Relaxed surfaces of SrCuGe3 (Cmmm)

Miller indices refer to the conventional cell with roughly a = 4.2 Å, b = 22.3 Å, c = 4.3 Å. A slab's termination, or an adsorbate's site, needn't be the most stable one. Unless it was free, the lattice is the bulk crystal's, which may come from another functional.

A (131) slab (6 Cu, 18 Ge and 6 Sr atoms), relaxed in RPBE with the first 10 atoms held:
30
Lattice="6.1984 0 0 -1.7183 12.2877 0 0 0 22.1262" pbc="T T F"
Cu -0.112 3.467 10.567
Ge 1.381 7.69 10.619
Ge -0.225 11.708 10.587
Ge 2.874 11.712 10.589
Sr 2.987 4.712 11.076
Sr 4.48 8.746 11.05
Ge 4.593 1.747 11.537
Ge 1.493 1.75 11.539
Ge -0.112 5.769 11.507
Cu 1.381 9.991 11.559
Ge 4.397 8.778 7.703
Ge 1.618 0.558 8.094
Cu 2.945 4.63 8.053
Sr -0.204 5.946 8.096
Sr 1.24 9.913 8.081
Ge 4.23 0.581 8.169
Ge 1.134 3.021 8.358
Ge 4.78 3.026 8.377
Cu 4.309 11.129 8.461
Ge 2.883 7.026 8.553
Ge 4.584 6.433 13.574
Cu 3.158 2.329 13.665
Ge 2.687 10.433 13.749
Ge 0.134 10.437 13.768
Ge 1.369 0.613 14.033
Ge 4.955 0.59 13.957
Sr 0.028 3.545 14.045
Sr 1.472 7.513 14.03
Cu 4.522 8.829 14.073
Ge 3.07 4.68 14.423

A (131) slab with N added as an adsorbate (6 Cu, 18 Ge, 1 N and 6 Sr atoms), relaxed in RPBE with the first 16 atoms held:
31
Lattice="6.1984 0 0 -1.7183 12.2877 0 0 0 22.1262" pbc="T T F"
Ge 4.397 8.778 6.453
Ge 1.618 0.558 6.844
Cu 2.945 4.63 6.803
Sr -0.204 5.946 6.846
Sr 1.24 9.913 6.831
Ge 4.23 0.581 6.919
Ge 1.134 3.021 7.108
Ge 4.78 3.026 7.127
Cu 4.309 11.129 7.211
Ge 2.883 7.026 7.303
Cu -0.112 3.467 9.317
Ge -0.225 11.708 9.337
Ge 2.874 11.712 9.339
Ge 1.381 7.69 9.369
Sr 2.987 4.712 9.826
Sr 4.48 8.746 9.8
Ge 4.394 1.823 10.149
Cu 1.333 10.006 10.242
Ge 1.614 1.795 10.272
Ge -0.105 5.777 10.261
Ge 4.629 6.468 12.187
Ge 2.696 10.369 12.439
Ge 5.024 0.5 12.48
Cu 3.206 2.13 12.475
Ge 0.162 10.418 12.485
Ge 1.352 0.574 12.757
Cu 4.559 8.81 12.793
Sr 0.064 3.532 12.902
Sr 1.481 7.412 12.94
Ge 3.212 4.426 13.302
N 1.676 5.144 13.786

A (131) slab (6 Cu, 18 Ge and 6 Sr atoms), relaxed in RPBE with the first 16 atoms held:
30
Lattice="6.1984 0 0 -1.7183 12.2877 0 0 0 22.1262" pbc="T T F"
Ge 4.397 8.778 6.453
Ge 1.618 0.558 6.844
Cu 2.945 4.63 6.803
Sr -0.204 5.946 6.846
Sr 1.24 9.913 6.831
Ge 4.23 0.581 6.919
Ge 1.134 3.021 7.108
Ge 4.78 3.026 7.127
Cu 4.309 11.129 7.211
Ge 2.883 7.026 7.303
Cu -0.112 3.467 9.317
Ge -0.225 11.708 9.337
Ge 2.874 11.712 9.339
Ge 1.381 7.69 9.369
Sr 2.987 4.712 9.826
Sr 4.48 8.746 9.8
Ge 4.384 1.83 10.132
Ge 1.65 1.805 10.202
Cu 1.341 10.005 10.242
Ge -0.086 5.775 10.283
Ge 4.577 6.438 12.331
Ge 4.945 0.587 12.506
Cu 3.155 2.333 12.485
Ge 2.665 10.433 12.453
Ge 0.119 10.451 12.467
Ge 1.352 0.628 12.684
Sr 0.013 3.514 12.717
Sr 1.459 7.529 12.788
Cu 4.513 8.839 12.808
Ge 3.071 4.679 13.188
